Relaxed point defects in Er4Zr3O12 (P-1)

Each is one defect in a periodic cell, named by the atoms that it adds and removes. Nearby atoms may have rearranged, and its site needn't be the most stable one. Unless it was free, the lattice is the bulk crystal's, which may come from another functional.

Se in place of one Zr atom (Er16O48SeZr11, charge +2), loosely relaxed in r2SCAN:
76
Lattice="7.3194 -6.2343 0.0047 7.2576 1.2885 -6.2786 10.5214 4.9459 6.2742" pbc="T T T"
O 14.084 -3.337 -5.551
Er 11.711 -3.24 -5.458
O 10.116 -1.561 -5.174
O 7.546 0.495 -4.567
Zr 8.295 -1.632 -4.238
Zr 14.621 -1.593 -4.215
Er 11.388 -0.055 -3.85
O 12.512 -1.967 -3.701
O 11.345 -4.351 -3.608
O 10.324 1.885 -3.552
O 9.429 -0.615 -2.762
O 8.346 -3.068 -2.704
O 14.654 -2.994 -2.665
O 15.757 -0.614 -2.747
O 13.609 3.238 -2.657
Er 8.438 1.378 -2.453
Er 9.484 -4.904 -2.437
Er 14.674 1.335 -2.445
Zr 12.563 -3.344 -2.09
Zr 11.51 2.889 -2.058
O 6.017 0.912 -1.98
O 12.272 0.91 -1.943
O 18.563 0.916 -1.932
O 10.717 -3.475 -1.136
O 9.674 2.819 -1.125
O 15.939 2.827 -1.11
Er 14.389 4.515 -0.891
Er 9.164 -1.695 -0.845
Er 15.428 -1.695 -0.839
O 13.151 -1.869 -0.732
O 19.44 -1.85 -0.711
O 6.914 -1.937 -0.617
O 8.234 0.488 -0.395
O 14.525 0.495 -0.373
O 20.844 0.457 -0.347
O 1.74 0.468 -0.218
Se 7.318 -6.232 0.004
Zr 6.273 0.01 0.003
Zr 12.55 0.001 -0.001
Zr 18.827 -0.009 -0.004
O 23.357 -0.468 0.217
O 4.256 -0.454 0.345
O 10.575 -0.494 0.372
O 16.866 -0.487 0.394
O 18.187 1.937 0.619
O 5.66 1.851 0.71
O 11.948 1.871 0.73
Er 9.672 1.696 0.837
Er 15.935 1.696 0.845
Er 10.711 -4.514 0.89
O 9.162 -2.826 1.11
O 15.426 -2.818 1.124
O 14.384 3.476 1.135
O 6.537 -0.912 1.932
O 12.828 -0.909 1.942
O 19.084 -0.91 1.979
Zr 13.591 -2.888 2.056
Zr 12.538 3.346 2.088
Er 10.426 -1.334 2.444
Er 15.618 4.907 2.435
Er 16.662 -1.377 2.451
O 11.491 -3.236 2.657
O 9.344 0.616 2.747
O 10.447 2.996 2.664
O 16.754 3.069 2.705
O 15.672 0.616 2.762
O 14.776 -1.883 3.55
O 13.755 4.353 3.606
O 12.587 1.969 3.7
Er 13.712 0.057 3.848
Zr 10.478 1.597 4.215
Zr 16.806 1.633 4.239
O 17.554 -0.495 4.565
O 14.984 1.562 5.172
Er 13.39 3.242 5.456
O 11.015 3.342 5.551

Se in place of one Zr atom (Er16O48SeZr11), loosely relaxed in r2SCAN:
76
Lattice="7.3194 -6.2343 0.0047 7.2576 1.2885 -6.2786 10.5214 4.9459 6.2742" pbc="T T T"
Er 11.671 -3.23 -5.377
O 14.027 -3.09 -5.425
O 10.124 -1.545 -5.164
O 7.565 0.349 -4.358
Se 14.676 -1.859 -4.278
Zr 8.31 -1.619 -4.221
Er 11.477 -0.052 -3.841
O 10.327 1.854 -3.562
O 11.283 -4.37 -3.544
O 12.369 -2.002 -3.541
O 14.801 -2.988 -2.928
O 8.351 -3.025 -2.672
O 9.493 -0.637 -2.697
O 15.839 -0.567 -2.676
O 13.592 3.245 -2.645
Er 8.447 1.293 -2.463
Er 14.684 1.315 -2.471
Er 9.431 -4.913 -2.439
Zr 11.499 2.878 -2.062
Zr 12.471 -3.338 -2.007
O 6.054 1.016 -2
O 12.223 0.907 -1.888
O 18.554 0.899 -1.941
O 10.658 -3.401 -1.089
O 9.656 2.826 -1.135
O 15.96 2.846 -1.121
Er 9.106 -1.699 -0.851
Er 15.465 -1.661 -0.862
O 13.238 -1.85 -0.788
Er 14.377 4.532 -0.841
O 19.43 -1.884 -0.68
O 6.862 -1.833 -0.747
O 1.952 0.474 -0.385
O 8.263 0.483 -0.385
O 14.495 0.509 -0.357
O 20.784 0.494 -0.354
Zr 12.538 -0.029 0.004
Zr 18.822 -0.01 0.019
Zr 17.793 6.156 -0.022
Zr 6.281 0.024 0.056
O 4.29 -0.494 0.321
O 10.573 -0.616 0.405
O 16.844 -0.498 0.391
O 23.134 -0.464 0.4
O 5.599 1.964 0.578
O 11.899 1.82 0.739
O 18.197 1.856 0.702
Er 10.725 -4.616 0.848
Er 9.649 1.701 0.845
Er 15.927 1.708 0.833
O 15.418 -2.84 1.127
O 14.361 3.409 1.113
O 9.023 -3.036 1.211
O 12.844 -0.953 1.941
O 19.078 -0.926 1.954
O 6.382 -0.522 1.969
Zr 13.584 -2.92 2.06
Zr 12.539 3.326 2.058
Er 10.396 -1.36 2.499
Er 16.654 -1.345 2.455
Er 15.622 4.914 2.458
O 16.712 3.021 2.64
O 11.476 -3.26 2.652
O 9.337 0.614 2.714
O 15.583 0.617 2.712
O 10.443 3.014 2.678
O 14.794 -1.898 3.574
O 12.619 1.92 3.608
O 13.738 4.318 3.557
Er 13.718 0.038 3.845
Zr 10.513 1.582 4.201
Zr 16.776 1.634 4.186
O 17.522 -0.357 4.389
O 14.982 1.515 5.182
Er 13.416 3.218 5.423
O 11.147 3.062 5.568

Se in place of one Zr atom (Er16O48SeZr11, charge -2), loosely relaxed in r2SCAN:
76
Lattice="7.3194 -6.2343 0.0047 7.2576 1.2885 -6.2786 10.5214 4.9459 6.2742" pbc="T T T"
Zr 7.296 1.287 -6.255
Er 11.654 -3.201 -5.388
O 10.094 -1.549 -5.192
Se 14.961 -2.321 -4.479
O 7.543 0.357 -4.338
Zr 8.306 -1.609 -4.188
Er 11.556 -0.071 -3.844
O 11.276 -4.396 -3.594
O 12.341 -2.057 -3.572
O 10.396 1.867 -3.558
O 8.367 -3.026 -2.675
O 9.529 -0.619 -2.741
O 13.636 3.242 -2.651
O 15.96 -0.559 -2.563
Er 14.701 1.254 -2.492
Er 8.489 1.389 -2.492
Er 9.467 -4.895 -2.446
O 14.562 -3.152 -2.257
Zr 11.541 2.878 -2.051
Zr 12.526 -3.344 -2.017
O 5.835 0.844 -1.946
O 12.271 0.911 -1.893
O 18.566 0.935 -1.939
O 10.652 -3.409 -1.112
O 9.737 2.849 -1.119
O 15.97 2.848 -1.1
Er 15.368 -1.685 -0.856
Er 9.144 -1.642 -0.881
O 6.907 -1.756 -0.847
Er 14.408 4.543 -0.839
O 13.065 -1.788 -0.681
O 19.475 -1.839 -0.719
O 1.984 0.486 -0.39
O 8.254 0.548 -0.433
O 20.789 0.51 -0.36
O 14.495 0.516 -0.33
Zr 6.283 0.02 0.017
Zr 12.534 0.01 0.036
Zr 18.809 0.001 -0.008
O 6.648 -4.203 0.34
O 4.295 -0.517 0.343
O 10.547 -0.486 0.418
O 16.854 -0.48 0.414
O 23.161 -0.455 0.405
O 5.614 1.968 0.601
O 11.885 1.909 0.69
O 18.209 1.885 0.68
Er 10.744 -4.571 0.833
Er 9.643 1.712 0.829
Er 15.948 1.7 0.854
O 9.184 -2.847 1.042
O 15.407 -2.83 1.137
O 14.356 3.4 1.11
O 19.098 -0.917 1.921
O 12.841 -0.914 1.974
O 6.412 -0.535 1.956
Zr 13.577 -2.906 2.069
Zr 12.526 3.348 2.052
Er 10.378 -1.344 2.499
Er 16.664 -1.332 2.453
Er 15.608 4.882 2.469
O 11.497 -3.236 2.663
O 9.328 0.636 2.72
O 15.594 0.614 2.736
O 10.437 3.022 2.671
O 16.719 2.988 2.653
O 13.712 4.31 3.548
O 14.797 -1.884 3.581
O 12.604 1.927 3.59
Er 13.717 0.058 3.852
Zr 10.508 1.608 4.21
O 17.578 -0.403 4.313
Zr 16.803 1.596 4.271
O 14.938 1.556 5.146
Er 13.403 3.245 5.427
O 11.122 3.132 5.526

Se in place of one Zr atom (Er16O48SeZr11, charge -4), loosely relaxed in r2SCAN:
76
Lattice="7.3194 -6.2343 0.0047 7.2576 1.2885 -6.2786 10.5214 4.9459 6.2742" pbc="T T T"
Zr 14.59 -4.922 -6.249
Er 11.701 -3.163 -5.354
O 10.067 -1.544 -5.197
O 7.56 0.22 -4.359
Se 14.434 -2.881 -4.33
Zr 8.321 -1.66 -4.13
Er 11.465 0.009 -3.843
O 11.27 -4.426 -3.626
O 10.328 1.908 -3.525
O 12.005 -1.938 -3.372
O 9.487 -0.616 -2.686
O 8.363 -3.062 -2.597
O 13.652 3.237 -2.643
O 16.014 -0.463 -2.456
Er 8.408 1.313 -2.472
Er 14.708 1.253 -2.487
Er 9.472 -4.93 -2.438
O 14.645 -3.06 -2.31
Zr 12.512 -3.328 -2.066
O 5.96 0.89 -1.992
Zr 11.531 2.886 -2.021
O 12.276 0.926 -1.9
O 18.612 0.964 -1.909
O 10.69 -3.49 -1.161
O 15.986 2.825 -1.101
O 9.735 2.862 -1.085
O 6.867 -1.732 -0.862
Er 9.125 -1.706 -0.78
Er 15.409 -1.652 -0.837
Er 14.425 4.52 -0.84
O 13.113 -1.818 -0.657
O 19.499 -1.84 -0.698
O 1.977 0.481 -0.371
O 8.217 0.565 -0.385
O 14.499 0.53 -0.307
O 20.826 0.516 -0.333
O 6.526 -4.259 -0.004
Zr 6.249 0.007 0.041
Zr 12.534 -0.002 0.015
Zr 18.844 0.014 -0.005
O 4.286 -0.545 0.318
O 16.882 -0.484 0.433
O 23.168 -0.538 0.387
O 10.558 -0.365 0.359
O 5.568 1.957 0.648
O 11.93 1.926 0.665
O 18.224 1.852 0.727
Er 9.665 1.71 0.821
Er 10.637 -4.451 0.873
Er 15.971 1.697 0.877
O 15.398 -2.836 1.144
O 9.46 -2.702 1.054
O 14.386 3.382 1.106
O 19.156 -0.926 1.894
O 12.829 -0.92 1.962
O 6.392 -0.553 1.967
Zr 12.558 3.35 2.032
Zr 13.564 -2.915 2.067
Er 10.341 -1.376 2.449
Er 16.661 -1.353 2.45
Er 15.671 4.886 2.458
O 10.453 3.015 2.626
O 9.323 0.647 2.707
O 15.592 0.584 2.744
O 16.715 2.956 2.663
O 11.534 -3.214 2.764
O 12.603 1.92 3.545
O 13.748 4.293 3.547
O 14.791 -1.887 3.588
Er 13.705 0.056 3.865
O 17.649 -0.502 4.208
Zr 10.521 1.613 4.182
Zr 16.798 1.53 4.313
O 14.867 1.574 5.11
Er 13.378 3.237 5.425
O 11.114 3.124 5.47

Se in place of one Zr atom (Er16O48SeZr11, charge -3, atomic moments summing to 0.8 μB), loosely relaxed in r2SCAN:
76
Lattice="7.3194 -6.2343 0.0047 7.2576 1.2885 -6.2786 10.5214 4.9459 6.2742" pbc="T T T"
Er 11.645 -3.179 -5.418
O 10.07 -1.529 -5.187
O 7.562 0.372 -4.347
Se 15.236 -2.367 -4.158
Zr 8.285 -1.608 -4.151
Er 11.575 -0.083 -3.863
O 11.27 -4.398 -3.613
O 12.313 -2.059 -3.57
O 10.479 1.831 -3.53
O 9.528 -0.627 -2.719
O 8.348 -3.028 -2.629
O 13.65 3.227 -2.64
Er 9.45 -4.904 -2.453
O 16.051 -0.483 -2.453
Er 14.72 1.253 -2.478
Er 8.534 1.382 -2.531
O 14.55 -3.162 -2.29
Zr 12.48 -3.352 -2.048
Zr 11.571 2.856 -2.011
O 5.818 0.859 -1.945
O 12.324 0.881 -1.903
O 18.59 0.97 -1.931
O 10.646 -3.423 -1.121
O 15.972 2.818 -1.103
O 9.731 2.857 -1.134
O 6.884 -1.757 -0.836
Er 9.112 -1.658 -0.85
Er 15.377 -1.685 -0.837
Er 14.422 4.532 -0.835
O 13.075 -1.798 -0.699
O 19.493 -1.838 -0.708
O 8.237 0.558 -0.453
O 1.968 0.501 -0.374
O 20.806 0.501 -0.381
O 14.503 0.505 -0.292
Zr 7.305 -6.167 0.005
O 6.409 -4.322 0.045
Zr 6.267 0.016 0.011
Zr 12.539 0.001 0.015
Zr 18.819 0.01 -0.016
O 4.289 -0.525 0.334
O 23.158 -0.558 0.423
O 16.867 -0.49 0.417
O 10.551 -0.445 0.398
O 11.881 1.931 0.609
O 5.586 1.964 0.631
O 18.228 1.871 0.713
Er 9.64 1.703 0.805
Er 10.7 -4.55 0.868
Er 15.97 1.703 0.883
O 9.298 -2.764 1.07
O 15.389 -2.842 1.123
O 14.355 3.364 1.104
O 19.134 -0.913 1.882
O 12.819 -0.931 1.968
O 6.435 -0.535 1.952
Zr 12.523 3.352 2.011
Zr 13.568 -2.924 2.081
Er 16.661 -1.343 2.438
Er 10.415 -1.327 2.489
Er 15.605 4.861 2.48
O 10.431 3.015 2.612
O 16.721 2.995 2.647
O 11.511 -3.236 2.726
O 9.327 0.641 2.699
O 15.61 0.593 2.758
O 12.578 1.923 3.526
O 13.691 4.306 3.536
O 14.795 -1.891 3.577
Er 13.704 0.07 3.843
O 17.67 -0.484 4.206
Zr 10.505 1.633 4.185
Zr 16.791 1.51 4.367
O 14.835 1.609 5.087
Er 13.36 3.26 5.428
O 11.089 3.151 5.471

Se in place of one Zr atom (Er16O48SeZr11, charge -1, atomic moments summing to 0.8 μB), loosely relaxed in r2SCAN:
76
Lattice="7.3194 -6.2343 0.0047 7.2576 1.2885 -6.2786 10.5214 4.9459 6.2742" pbc="T T T"
O 14.064 -3.042 -5.544
Er 11.703 -3.212 -5.369
O 10.137 -1.554 -5.179
Se 14.772 -1.848 -4.408
O 7.568 0.398 -4.355
Zr 8.32 -1.591 -4.244
Er 11.497 -0.06 -3.825
O 11.31 -4.372 -3.568
O 10.314 1.887 -3.571
O 12.389 -2.009 -3.536
O 8.369 -3.024 -2.724
O 9.513 -0.632 -2.738
O 15.861 -0.593 -2.696
O 13.609 3.26 -2.68
Er 14.687 1.309 -2.495
Er 9.478 -4.886 -2.448
Er 8.452 1.342 -2.435
O 14.586 -3.158 -2.304
Zr 11.506 2.897 -2.09
Zr 12.562 -3.359 -1.99
O 5.9 0.83 -1.956
O 12.221 0.933 -1.883
O 18.558 0.908 -1.946
O 10.653 -3.402 -1.092
O 9.732 2.839 -1.105
O 15.968 2.861 -1.123
Er 9.152 -1.677 -0.896
Er 15.39 -1.691 -0.879
Er 14.387 4.542 -0.864
O 6.896 -1.819 -0.817
O 19.454 -1.845 -0.741
O 13.119 -1.816 -0.642
O 1.967 0.48 -0.393
O 8.258 0.506 -0.383
O 14.498 0.515 -0.382
O 20.795 0.519 -0.351
Zr 6.277 0.004 0.019
Zr 12.536 0.006 0.026
Zr 18.825 -0.005 0.002
O 4.284 -0.505 0.352
O 10.557 -0.54 0.41
O 16.856 -0.493 0.379
O 23.151 -0.457 0.372
O 5.624 1.953 0.565
O 18.208 1.876 0.663
Er 10.753 -4.604 0.815
Er 9.652 1.712 0.845
Er 15.941 1.699 0.812
O 11.896 1.865 0.76
O 9.071 -2.925 1.074
O 15.419 -2.828 1.123
O 14.352 3.404 1.093
O 19.096 -0.921 1.934
Zr 13.574 -2.888 2.029
O 12.832 -0.908 1.976
O 6.372 -0.51 1.974
Zr 12.542 3.338 2.069
Er 16.661 -1.338 2.434
Er 15.615 4.897 2.446
Er 10.398 -1.339 2.487
O 11.476 -3.24 2.604
O 16.727 3.014 2.596
O 9.341 0.626 2.726
O 15.589 0.622 2.696
O 10.446 3.029 2.708
O 14.8 -1.881 3.56
O 12.625 1.924 3.621
O 13.733 4.316 3.552
Er 13.733 0.05 3.852
Zr 10.523 1.586 4.216
Zr 16.801 1.635 4.164
O 17.54 -0.363 4.356
O 15.01 1.535 5.17
Er 13.433 3.229 5.426
O 11.164 3.064 5.589
Zr 10.545 4.878 6.234

Se in place of one Zr atom (Er16O48SeZr11, charge +1, atomic moments summing to 0.9 μB), loosely relaxed in r2SCAN:
76
Lattice="7.3194 -6.2343 0.0047 7.2576 1.2885 -6.2786 10.5214 4.9459 6.2742" pbc="T T T"
Er 11.69 -3.216 -5.45
O 10.094 -1.541 -5.153
O 7.505 0.248 -4.263
Zr 14.585 -1.604 -4.244
Zr 8.287 -1.651 -4.138
Er 11.379 -0.062 -3.829
O 12.495 -1.959 -3.674
O 11.397 -4.368 -3.608
O 10.308 1.878 -3.548
O 14.66 -3.032 -2.732
O 9.526 -0.656 -2.684
O 15.753 -0.617 -2.733
O 8.343 -3.1 -2.593
O 13.609 3.223 -2.643
Er 9.557 -4.898 -2.473
Er 8.424 1.315 -2.459
Er 14.682 1.328 -2.418
Zr 12.572 -3.337 -2.078
Zr 11.503 2.889 -2.049
O 5.992 0.932 -1.921
O 12.273 0.909 -1.926
O 18.548 0.917 -1.925
O 10.747 -3.446 -1.127
O 9.684 2.827 -1.109
O 15.947 2.82 -1.09
Er 15.448 -1.711 -0.851
Er 14.394 4.515 -0.868
Er 9.169 -1.708 -0.814
O 13.188 -1.861 -0.742
O 6.901 -1.832 -0.672
O 19.446 -1.85 -0.702
O 1.844 0.504 -0.368
O 8.241 0.506 -0.366
O 20.835 0.463 -0.351
O 14.53 0.497 -0.343
Zr 6.271 0.032 0.021
Zr 12.559 -0.003 0.012
Zr 18.829 0.004 0.007
O 23.332 -0.449 0.229
O 4.267 -0.463 0.373
O 10.583 -0.499 0.404
O 16.869 -0.502 0.389
O 6.689 -4.302 0.462
O 5.636 1.874 0.731
O 11.97 1.865 0.739
O 18.192 1.928 0.657
Er 9.685 1.695 0.843
Er 10.694 -4.53 0.882
Er 15.95 1.693 0.899
O 9.156 -2.841 1.125
O 15.415 -2.83 1.127
O 14.407 3.467 1.138
O 6.543 -0.918 1.95
O 12.837 -0.917 1.951
O 19.102 -0.911 1.976
Zr 13.587 -2.895 2.083
Zr 12.566 3.35 2.101
Er 16.648 -1.397 2.432
Er 15.728 4.883 2.437
Er 10.408 -1.348 2.467
O 11.484 -3.236 2.679
O 10.455 2.991 2.652
O 9.333 0.618 2.751
O 15.672 0.569 2.796
O 16.713 2.962 2.763
O 14.78 -1.904 3.566
O 13.782 4.328 3.594
O 12.581 1.96 3.702
Er 13.72 0.057 3.85
Zr 10.47 1.599 4.213
Zr 16.801 1.586 4.351
O 17.524 -0.578 4.489
O 14.932 1.576 5.169
O 10.999 3.349 5.499
Er 13.373 3.268 5.469
Se 17.822 -1.264 6.111
